Relaxed structures: I4/m Nb21S8(100) on Fm-3m PaN(100)

1 cell of Nb21S8(100) on 5 of PaN(100), with [001] along [011]; the film is strained by +3.9% and +3.9% in the plane and −3.5% along its normal. The learned potential PET-MAD placed the film on the substrate, for up to three pairs of terminations. DFT then relaxed up to 6 Å on each side of the interface, with the rest of the substrate held and the rest of the film rigid, and the same atoms of each slab alone.

The interface (25 N, 42 Nb, 25 Pa and 16 S atoms), relaxed in r2SCAN+rVV10:
108
Lattice="3.4898 0 0 0 17.4491 0 0 0 40.32" pbc="T T F"
N 1.714 1.745 6.751
Pa 3.482 3.482 6.827
N 1.714 5.235 6.751
Pa 3.482 6.972 6.827
N 1.714 8.725 6.751
Pa 3.482 10.462 6.827
N 1.714 12.214 6.751
Pa 3.482 13.952 6.827
N 1.714 15.704 6.751
Pa 3.482 17.442 6.827
N 3.479 -0.001 9.118
N 3.479 3.489 9.118
N 3.479 6.979 9.118
N 3.479 10.469 9.118
N 3.479 13.959 9.118
Pa 1.743 1.738 9.21
Pa 1.743 5.227 9.21
Pa 1.743 8.717 9.21
Pa 1.743 12.207 9.21
Pa 1.743 15.697 9.21
Pa 0 0 11.661
N 1.745 1.745 11.661
Pa 0 3.49 11.661
N 1.745 5.235 11.661
Pa 0 6.98 11.661
N 1.745 8.725 11.661
Pa 0 10.47 11.661
N 1.745 12.214 11.661
Pa 0 13.959 11.661
N 1.745 15.704 11.661
Pa 1.746 1.702 14.02
N 0.001 3.499 14.134
Pa 1.745 5.271 14.1
Pa 1.745 8.751 14.135
N 0.001 10.496 14.146
Pa 1.745 12.236 14.12
N 0.001 7.017 14.168
Pa 1.745 15.659 14.19
N 0.001 17.401 14.205
N 0.001 13.954 14.294
N 1.744 1.71 16.153
Pa 0.001 3.51 16.473
N 1.744 8.733 16.547
N 1.744 12.232 16.45
N 1.745 5.28 16.554
Pa 3.489 6.985 16.619
Pa 3.487 10.494 16.637
Pa 0 0.032 16.651
N 1.745 15.643 16.66
Pa 0.001 13.873 16.857
Nb 1.744 8.654 18.715
S 1.745 0.794 18.756
Nb 3.489 2.69 18.807
Nb 1.744 5.276 18.794
Nb 1.745 15.622 18.927
S 1.745 13.12 19.456
S 3.489 6.967 19.641
Nb 0.001 11.203 19.801
Nb 3.489 17.364 20.277
Nb 1.744 2.35 20.852
S 1.745 9.638 20.923
Nb 3.489 14.228 21.067
Nb 0 4.752 21.155
Nb 1.745 7.219 21.59
Nb 1.744 12.006 21.924
Nb 1.743 16.708 22.398
Nb 3.489 9.701 22.786
Nb 3.489 1.87 22.866
S 1.743 14.326 23.023
Nb 1.745 4.224 23.292
Nb 0.002 6.544 23.863
S 1.744 10.881 24.234
Nb 3.488 12.813 24.201
S 3.489 17.019 24.183
Nb 1.743 1.26 24.963
Nb 1.745 8.535 25.031
Nb 1.744 15.426 25.262
S 1.746 5.709 25.442
Nb 0.001 3.64 25.518
S 3.489 9.579 26.642
Nb 1.74 11.65 26.57
Nb 3.488 17.338 26.825
Nb 0.003 6.75 27.061
Nb 3.488 14.027 27.121
Nb 1.746 2.483 27.896
S 3.489 4.408 27.864
S 1.746 15.729 27.892
Nb 1.744 8.745 28.219
Nb 3.487 11.089 28.792
S 0.001 0.964 29.057
Nb 1.745 5.599 29.287
Nb 1.742 13.451 29.261
Nb 3.488 15.985 29.75
Nb 0.003 3.281 30.158
Nb 3.487 8.052 30.427
Nb 1.743 10.54 30.919
Nb 1.752 0.927 31.08
S 0.002 5.686 31.059
Nb 3.487 12.89 31.385
Nb 1.746 15.2 31.92
Nb 1.747 4.247 32.186
S 0.002 2.228 32.538
S 1.748 8.316 32.475
Nb 0.001 17.089 32.784
Nb 0.002 10.132 33.007
Nb 0.005 6.59 33.164
Nb 1.746 12.414 33.46
S 0 14.367 33.585

The strained slab of I4/m Nb21S8(100) alone (42 Nb and 16 S atoms), relaxed in r2SCAN+rVV10:
58
Lattice="3.4898 0 0 0 17.4491 0 0 0 28.8" pbc="T T F"
S 1.738 0.868 6.797
Nb 3.483 2.861 6.991
Nb 1.74 8.662 7.258
Nb 1.739 5.196 7.421
Nb 1.737 15.717 7.636
S 1.737 13.128 7.924
S 3.484 7.023 8.026
Nb 3.482 11.085 8.259
Nb 3.482 0.098 8.536
Nb 1.738 2.418 9.034
S 1.737 9.636 9.344
Nb 3.482 14.365 9.417
Nb 3.484 4.774 9.52
Nb 1.739 7.262 10.02
Nb 1.737 12.038 10.308
Nb 1.737 16.777 10.72
Nb 3.482 1.887 11.147
Nb 3.483 9.737 11.16
S 1.736 14.373 11.405
Nb 1.739 4.208 11.668
Nb 3.486 6.567 12.22
S 3.482 17.041 12.54
S 1.738 10.904 12.591
Nb 3.481 12.835 12.558
Nb 1.736 1.283 13.32
Nb 1.738 8.558 13.388
Nb 1.738 15.449 13.619
S 1.739 5.731 13.799
Nb 3.484 3.663 13.875
Nb 1.734 11.673 14.927
S 3.483 9.601 14.999
Nb 3.482 17.36 15.182
Nb 3.486 6.773 15.418
Nb 3.482 14.05 15.478
S 3.482 4.43 16.221
S 1.74 15.752 16.249
Nb 1.74 2.506 16.253
Nb 1.737 8.768 16.576
Nb 3.481 11.112 17.149
S 3.485 0.987 17.414
Nb 1.738 5.622 17.644
Nb 1.735 13.474 17.617
Nb 3.481 16.007 18.107
Nb 3.487 3.303 18.515
Nb 3.48 8.075 18.783
Nb 1.737 10.562 19.276
Nb 1.745 0.95 19.436
S 3.486 5.709 19.416
Nb 3.481 12.913 19.742
Nb 1.739 15.223 20.277
Nb 1.741 4.27 20.543
S 1.742 8.339 20.832
S 3.486 2.251 20.895
Nb 3.484 17.112 21.141
Nb 3.485 10.155 21.364
Nb 3.488 6.612 21.521
Nb 1.74 12.436 21.817
S 3.484 14.39 21.942
